Relaxed structures from a DFT study of Ta((CH3)3CNH2)N adsorbed on N-terminated ε-TaN(10-11)

They can include metastable forms and reference structures, such as a clean host or a free molecule. Learned potentials proposed many of the starting structures, and made any amorphous part.

A slab (C4H11N50Ta49), relaxed in rev-vdW-DF2 with the first 56 atoms held:
114
Lattice="10.7408 0 0 0 10.4199 0 0 0 27.5" pbc="T T F"
N 3.712 1.023 6
N 9.083 3.628 6
N 3.712 6.233 6
N 9.083 8.838 6
Ta 5.541 0 6.553
Ta 0.17 2.605 6.553
Ta 5.541 5.21 6.553
Ta 0.17 7.815 6.553
Ta 2.224 0 6.961
N 7.594 0.559 6.961
Ta 7.594 2.605 6.961
N 2.224 3.164 6.961
Ta 2.224 5.21 6.961
N 7.594 5.769 6.961
Ta 7.594 7.815 6.961
N 2.224 8.374 6.961
Ta 9.648 0 7.369
Ta 4.277 2.605 7.369
Ta 9.648 5.21 7.369
Ta 4.277 7.815 7.369
N 0.735 1.023 7.922
N 6.106 3.628 7.922
N 0.735 6.233 7.922
N 6.106 8.838 7.922
N 5.292 1.023 8.447
N 10.662 3.628 8.447
N 5.292 6.233 8.447
N 10.662 8.838 8.447
Ta 7.12 0 9
Ta 1.75 2.605 9
Ta 7.12 5.21 9
Ta 1.75 7.815 9
Ta 3.803 0 9.408
N 9.174 0.559 9.408
Ta 9.174 2.605 9.408
N 3.803 3.164 9.408
Ta 3.803 5.21 9.408
N 9.174 5.769 9.408
Ta 9.174 7.815 9.408
N 3.803 8.374 9.408
Ta 0.486 0 9.816
Ta 5.857 2.605 9.816
Ta 0.486 5.21 9.816
Ta 5.857 7.815 9.816
N 2.315 1.023 10.369
N 7.685 3.628 10.369
N 2.315 6.233 10.369
N 7.685 8.838 10.369
N 6.872 1.023 10.894
N 1.501 3.628 10.894
N 6.872 6.233 10.894
N 1.501 8.838 10.894
Ta 8.7 0 11.447
Ta 3.33 2.605 11.447
Ta 8.7 5.21 11.447
Ta 3.33 7.815 11.447
N 0.006 0.55 11.844
N 5.39 3.168 11.828
Ta 0.014 2.595 11.852
Ta 5.384 5.21 11.858
N 0.012 5.755 11.861
Ta 0.023 7.793 11.851
N 5.386 8.37 11.862
Ta 5.403 10.409 11.876
Ta 7.444 2.587 12.265
Ta 2.063 5.216 12.266
Ta 7.438 7.81 12.273
Ta 2.061 10.409 12.268
N 3.881 1.015 12.784
N 9.269 3.633 12.79
N 3.897 6.241 12.803
N 9.277 8.827 12.787
N 3.025 3.615 13.322
N 8.41 6.204 13.342
N 8.434 0.976 13.37
N 3.057 8.831 13.356
Ta 4.883 2.646 13.841
Ta 10.348 5.191 13.942
Ta 4.974 7.844 13.947
Ta 10.366 10.395 13.913
N 6.944 3.189 14.238
N 1.634 0.553 14.343
Ta 1.5 2.571 14.264
Ta 6.862 5.232 14.317
N 1.634 5.789 14.324
Ta 1.509 7.803 14.274
N 7.011 8.397 14.338
Ta 6.896 10.394 14.323
Ta 3.726 0.08 14.598
Ta 3.732 5.238 14.597
Ta 9.103 7.83 14.593
Ta 9.101 2.57 14.721
N 0.039 3.551 15.171
N 5.363 6.226 15.196
N 0.013 8.78 15.162
N 5.4 1.091 15.316
Ta 6.465 2.641 16.14
N 8.14 1.82 16.308
H 5.73 4.953 17.363
H 3.632 3.021 17.595
N 6.088 4.1 17.825
H 7.019 4.358 18.18
H 3.443 4.698 18.158
C 3.757 3.687 18.465
H 5.479 1.554 18.589
C 5.197 3.691 18.976
H 3.073 3.348 19.256
C 5.631 2.287 19.403
H 6.694 2.263 19.688
H 5.1 5.707 19.79
C 5.364 4.692 20.12
H 5.035 1.945 20.26
H 6.402 4.703 20.488
H 4.709 4.426 20.962

A slab (C4H11N50Ta49), relaxed in rev-vdW-DF2 with the first 56 atoms held:
114
Lattice="10.7408 0 0 0 10.4199 0 0 0 27.5" pbc="T T F"
N 3.712 1.023 6
N 9.083 3.628 6
N 3.712 6.233 6
N 9.083 8.838 6
Ta 5.541 0 6.553
Ta 0.17 2.605 6.553
Ta 5.541 5.21 6.553
Ta 0.17 7.815 6.553
Ta 2.224 0 6.961
N 7.594 0.559 6.961
Ta 7.594 2.605 6.961
N 2.224 3.164 6.961
Ta 2.224 5.21 6.961
N 7.594 5.769 6.961
Ta 7.594 7.815 6.961
N 2.224 8.374 6.961
Ta 9.648 0 7.369
Ta 4.277 2.605 7.369
Ta 9.648 5.21 7.369
Ta 4.277 7.815 7.369
N 0.735 1.023 7.922
N 6.106 3.628 7.922
N 0.735 6.233 7.922
N 6.106 8.838 7.922
N 5.292 1.023 8.447
N 10.662 3.628 8.447
N 5.292 6.233 8.447
N 10.662 8.838 8.447
Ta 7.12 0 9
Ta 1.75 2.605 9
Ta 7.12 5.21 9
Ta 1.75 7.815 9
Ta 3.803 0 9.408
N 9.174 0.559 9.408
Ta 9.174 2.605 9.408
N 3.803 3.164 9.408
Ta 3.803 5.21 9.408
N 9.174 5.769 9.408
Ta 9.174 7.815 9.408
N 3.803 8.374 9.408
Ta 0.486 0 9.816
Ta 5.857 2.605 9.816
Ta 0.486 5.21 9.816
Ta 5.857 7.815 9.816
N 2.315 1.023 10.369
N 7.685 3.628 10.369
N 2.315 6.233 10.369
N 7.685 8.838 10.369
N 6.872 1.023 10.894
N 1.501 3.628 10.894
N 6.872 6.233 10.894
N 1.501 8.838 10.894
Ta 8.7 0 11.447
Ta 3.33 2.605 11.447
Ta 8.7 5.21 11.447
Ta 3.33 7.815 11.447
Ta 0.016 2.599 11.846
Ta 0.021 7.811 11.849
N 5.388 8.391 11.799
Ta 5.378 0.001 11.86
N 0.015 0.558 11.857
N 5.381 3.148 11.868
Ta 5.397 5.188 11.857
N 0.013 5.771 11.859
Ta 2.074 0.011 12.274
Ta 7.431 2.6 12.267
Ta 2.07 5.206 12.267
Ta 7.453 7.806 12.26
N 3.88 1.024 12.822
N 9.267 3.626 12.791
N 3.916 6.218 12.806
N 9.29 8.84 12.793
N 8.409 1.001 13.338
N 8.407 6.191 13.341
N 3.054 8.798 13.316
N 3.045 3.604 13.373
Ta 5.036 7.796 13.84
Ta 10.357 0.01 13.947
Ta 4.963 2.566 13.949
Ta 10.335 5.245 13.929
N 1.605 0.619 14.286
Ta 1.475 2.616 14.257
N 6.982 3.181 14.323
Ta 6.851 5.2 14.293
N 1.612 5.814 14.296
N 7.041 8.401 14.325
Ta 6.852 10.417 14.261
Ta 1.6 7.835 14.47
Ta 9.086 2.646 14.594
Ta 9.132 7.841 14.599
Ta 3.649 5.318 14.658
Ta 3.634 10.27 14.721
N 5.337 0.908 15.164
N 10.727 3.59 15.161
N 10.711 8.818 15.198
N 5.414 6.24 15.278
N 2.771 8.925 16.019
Ta 4.131 7.64 16.348
H 6.661 8.121 16.66
N 6.106 7.786 17.476
H 6.059 0.08 17.597
H 6.464 6.831 17.625
H 8.329 9.329 17.912
H 4.627 9.872 18.447
C 5.722 9.985 18.509
C 6.409 8.631 18.683
C 7.927 8.806 18.795
H 8.435 7.832 18.88
H 5.947 0.21 19.371
H 8.184 9.403 19.683
H 4.766 7.735 19.798
C 5.851 7.891 19.899
H 6.334 6.909 20.024
H 6.029 8.474 20.813

A slab (C4H11N50Ta49), relaxed in rev-vdW-DF2 with the first 56 atoms held:
114
Lattice="10.7408 0 0 0 10.4199 0 0 0 27.5" pbc="T T F"
N 3.712 1.023 6
N 9.083 3.628 6
N 3.712 6.233 6
N 9.083 8.838 6
Ta 5.541 0 6.553
Ta 0.17 2.605 6.553
Ta 5.541 5.21 6.553
Ta 0.17 7.815 6.553
Ta 2.224 0 6.961
N 7.594 0.559 6.961
Ta 7.594 2.605 6.961
N 2.224 3.164 6.961
Ta 2.224 5.21 6.961
N 7.594 5.769 6.961
Ta 7.594 7.815 6.961
N 2.224 8.374 6.961
Ta 9.648 0 7.369
Ta 4.277 2.605 7.369
Ta 9.648 5.21 7.369
Ta 4.277 7.815 7.369
N 0.735 1.023 7.922
N 6.106 3.628 7.922
N 0.735 6.233 7.922
N 6.106 8.838 7.922
N 5.292 1.023 8.447
N 10.662 3.628 8.447
N 5.292 6.233 8.447
N 10.662 8.838 8.447
Ta 7.12 0 9
Ta 1.75 2.605 9
Ta 7.12 5.21 9
Ta 1.75 7.815 9
Ta 3.803 0 9.408
N 9.174 0.559 9.408
Ta 9.174 2.605 9.408
N 3.803 3.164 9.408
Ta 3.803 5.21 9.408
N 9.174 5.769 9.408
Ta 9.174 7.815 9.408
N 3.803 8.374 9.408
Ta 0.486 0 9.816
Ta 5.857 2.605 9.816
Ta 0.486 5.21 9.816
Ta 5.857 7.815 9.816
N 2.315 1.023 10.369
N 7.685 3.628 10.369
N 2.315 6.233 10.369
N 7.685 8.838 10.369
N 6.872 1.023 10.894
N 1.501 3.628 10.894
N 6.872 6.233 10.894
N 1.501 8.838 10.894
Ta 8.7 0 11.447
Ta 3.33 2.605 11.447
Ta 8.7 5.21 11.447
Ta 3.33 7.815 11.447
N 0.02 0.564 11.829
N 5.377 8.365 11.844
Ta 0.014 2.605 11.858
N 5.383 3.15 11.861
Ta 5.394 5.187 11.851
N 0.016 5.765 11.862
Ta 0.033 7.804 11.876
Ta 5.385 10.41 11.852
Ta 7.434 2.611 12.266
Ta 2.068 5.206 12.273
Ta 7.431 7.805 12.268
Ta 2.074 10.402 12.265
N 3.899 1.028 12.79
N 9.268 3.636 12.803
N 3.907 6.222 12.787
N 9.252 8.83 12.784
N 8.395 1.01 13.323
N 3.04 3.599 13.342
N 8.427 6.226 13.355
N 3.064 8.791 13.369
Ta 10.254 0.041 13.842
Ta 4.977 2.586 13.942
Ta 10.345 5.239 13.947
Ta 4.996 7.79 13.912
N 1.573 0.584 14.238
Ta 1.492 2.627 14.316
N 7.004 3.184 14.324
Ta 6.88 5.197 14.274
N 1.641 5.792 14.338
Ta 1.527 7.79 14.325
N 7.005 8.368 14.343
Ta 6.871 10.386 14.264
Ta 9.103 2.633 14.598
Ta 3.733 5.225 14.593
Ta 9.097 7.894 14.598
Ta 3.732 10.384 14.72
N 5.41 0.945 15.171
N 10.734 3.621 15.195
N 5.384 6.175 15.162
N 0.029 8.905 15.316
Ta 1.097 0.032 16.14
N 2.77 9.624 16.302
H 0.347 2.335 17.366
H 9.095 0.257 17.697
N 0.741 1.496 17.824
H 1.679 1.781 18.141
H 8.814 1.942 18.187
C 9.197 0.968 18.534
H 0.312 9.372 18.705
C 10.644 1.082 19.011
H 8.552 0.624 19.355
C 0.432 10.147 19.485
H 10.441 3.122 19.743
H 1.5 10.2 19.747
C 0.033 2.139 20.108
H 1.076 2.229 20.449
H 10.616 9.806 20.369
H 10.155 1.871 20.977

A slab (C4H11N50Ta49), relaxed in rev-vdW-DF2 with the first 56 atoms held:
114
Lattice="10.7408 0 0 0 10.4199 0 0 0 27.5" pbc="T T F"
N 3.712 1.023 6
N 9.083 3.628 6
N 3.712 6.233 6
N 9.083 8.838 6
Ta 5.541 0 6.553
Ta 0.17 2.605 6.553
Ta 5.541 5.21 6.553
Ta 0.17 7.815 6.553
Ta 2.224 0 6.961
N 7.594 0.559 6.961
Ta 7.594 2.605 6.961
N 2.224 3.164 6.961
Ta 2.224 5.21 6.961
N 7.594 5.769 6.961
Ta 7.594 7.815 6.961
N 2.224 8.374 6.961
Ta 9.648 0 7.369
Ta 4.277 2.605 7.369
Ta 9.648 5.21 7.369
Ta 4.277 7.815 7.369
N 0.735 1.023 7.922
N 6.106 3.628 7.922
N 0.735 6.233 7.922
N 6.106 8.838 7.922
N 5.292 1.023 8.447
N 10.662 3.628 8.447
N 5.292 6.233 8.447
N 10.662 8.838 8.447
Ta 7.12 0 9
Ta 1.75 2.605 9
Ta 7.12 5.21 9
Ta 1.75 7.815 9
Ta 3.803 0 9.408
N 9.174 0.559 9.408
Ta 9.174 2.605 9.408
N 3.803 3.164 9.408
Ta 3.803 5.21 9.408
N 9.174 5.769 9.408
Ta 9.174 7.815 9.408
N 3.803 8.374 9.408
Ta 0.486 0 9.816
Ta 5.857 2.605 9.816
Ta 0.486 5.21 9.816
Ta 5.857 7.815 9.816
N 2.315 1.023 10.369
N 7.685 3.628 10.369
N 2.315 6.233 10.369
N 7.685 8.838 10.369
N 6.872 1.023 10.894
N 1.501 3.628 10.894
N 6.872 6.233 10.894
N 1.501 8.838 10.894
Ta 8.7 0 11.447
Ta 3.33 2.605 11.447
Ta 8.7 5.21 11.447
Ta 3.33 7.815 11.447
Ta 0.016 2.599 11.846
Ta 0.021 7.811 11.849
N 5.388 8.391 11.799
Ta 5.378 0.002 11.861
N 0.015 0.558 11.857
N 5.381 3.149 11.87
Ta 5.397 5.188 11.858
N 0.014 5.771 11.858
Ta 2.073 0.011 12.274
Ta 7.431 2.601 12.268
Ta 2.07 5.206 12.268
Ta 7.454 7.805 12.258
N 3.881 1.024 12.823
N 9.267 3.627 12.791
N 3.915 6.219 12.806
N 9.289 8.841 12.792
N 8.408 1.001 13.339
N 8.408 6.191 13.339
N 3.053 8.798 13.315
N 3.045 3.604 13.373
Ta 5.034 7.8 13.839
Ta 10.356 0.01 13.947
Ta 10.337 5.245 13.928
Ta 4.964 2.568 13.952
N 1.604 0.621 14.286
Ta 1.474 2.617 14.256
N 6.982 3.186 14.325
Ta 6.85 5.207 14.295
N 1.613 5.811 14.296
N 7.039 8.399 14.315
Ta 6.853 10.414 14.262
Ta 1.597 7.834 14.468
Ta 9.086 2.646 14.594
Ta 9.13 7.838 14.598
Ta 3.652 5.316 14.657
Ta 3.635 10.274 14.717
N 5.339 0.903 15.171
N 10.726 3.59 15.163
N 10.71 8.816 15.196
N 5.41 6.248 15.275
N 2.766 8.925 16.016
Ta 4.13 7.657 16.348
H 6.762 7.781 16.65
N 6.107 8.113 17.386
H 6.276 9.125 17.471
H 6.376 5.445 17.79
H 8.447 6.885 18.124
H 4.787 5.999 18.387
C 5.878 6.006 18.594
C 6.416 7.436 18.692
C 7.929 7.433 18.928
H 8.326 8.46 18.959
H 6.027 5.472 19.543
H 4.604 8.242 19.601
C 5.689 8.215 19.789
H 6.055 9.252 19.844
H 8.171 6.943 19.883
H 5.858 7.743 20.767

A slab (C4H11N50Ta49), relaxed in rev-vdW-DF2 with the first 56 atoms held:
114
Lattice="10.7408 0 0 0 10.4199 0 0 0 27.5" pbc="T T F"
N 3.712 1.023 6
N 9.083 3.628 6
N 3.712 6.233 6
N 9.083 8.838 6
Ta 5.541 0 6.553
Ta 0.17 2.605 6.553
Ta 5.541 5.21 6.553
Ta 0.17 7.815 6.553
Ta 2.224 0 6.961
N 7.594 0.559 6.961
Ta 7.594 2.605 6.961
N 2.224 3.164 6.961
Ta 2.224 5.21 6.961
N 7.594 5.769 6.961
Ta 7.594 7.815 6.961
N 2.224 8.374 6.961
Ta 9.648 0 7.369
Ta 4.277 2.605 7.369
Ta 9.648 5.21 7.369
Ta 4.277 7.815 7.369
N 0.735 1.023 7.922
N 6.106 3.628 7.922
N 0.735 6.233 7.922
N 6.106 8.838 7.922
N 5.292 1.023 8.447
N 10.662 3.628 8.447
N 5.292 6.233 8.447
N 10.662 8.838 8.447
Ta 7.12 0 9
Ta 1.75 2.605 9
Ta 7.12 5.21 9
Ta 1.75 7.815 9
Ta 3.803 0 9.408
N 9.174 0.559 9.408
Ta 9.174 2.605 9.408
N 3.803 3.164 9.408
Ta 3.803 5.21 9.408
N 9.174 5.769 9.408
Ta 9.174 7.815 9.408
N 3.803 8.374 9.408
Ta 0.486 0 9.816
Ta 5.857 2.605 9.816
Ta 0.486 5.21 9.816
Ta 5.857 7.815 9.816
N 2.315 1.023 10.369
N 7.685 3.628 10.369
N 2.315 6.233 10.369
N 7.685 8.838 10.369
N 6.872 1.023 10.894
N 1.501 3.628 10.894
N 6.872 6.233 10.894
N 1.501 8.838 10.894
Ta 8.7 0 11.447
Ta 3.33 2.605 11.447
Ta 8.7 5.21 11.447
Ta 3.33 7.815 11.447
N 0.019 0.563 11.83
N 5.377 8.365 11.844
Ta 0.013 2.605 11.858
N 5.383 3.15 11.861
Ta 5.394 5.187 11.851
N 0.016 5.765 11.861
Ta 0.033 7.804 11.876
Ta 5.385 10.41 11.852
Ta 7.434 2.611 12.268
Ta 2.068 5.205 12.272
Ta 7.432 7.805 12.268
Ta 2.073 10.402 12.264
N 3.897 1.028 12.79
N 9.268 3.635 12.803
N 3.908 6.222 12.787
N 9.252 8.83 12.784
N 8.396 1.01 13.326
N 3.039 3.599 13.342
N 8.427 6.227 13.355
N 3.065 8.79 13.365
Ta 10.253 0.04 13.843
Ta 4.976 2.585 13.942
Ta 10.344 5.239 13.945
Ta 4.997 7.789 13.912
N 1.572 0.581 14.239
Ta 1.492 2.626 14.318
N 7.002 3.183 14.325
Ta 6.881 5.196 14.273
N 1.642 5.791 14.337
Ta 1.532 7.788 14.324
N 7.005 8.37 14.343
Ta 6.87 10.388 14.268
Ta 9.103 2.634 14.604
Ta 3.733 5.225 14.593
Ta 9.097 7.893 14.597
Ta 3.731 10.381 14.714
N 5.404 0.945 15.174
N 10.737 3.625 15.19
N 5.384 6.174 15.161
N 0.032 8.901 15.315
Ta 1.094 0.016 16.141
N 2.767 9.605 16.291
H 0.483 2.277 17.408
N 0.522 1.354 17.877
H 3.248 1.217 18.047
H 10.287 1.148 18.14
H 2.713 2.905 18.228
C 2.757 1.925 18.73
C 1.363 1.444 19.131
H 1.904 9.754 19.055
H 3.384 2.027 19.628
H 0.627 3.436 19.626
C 1.42 0.045 19.744
H 0.412 10.094 19.99
C 0.698 2.439 20.086
H 10.424 2.11 20.36
H 2.008 0.064 20.673
H 1.285 2.531 21.011
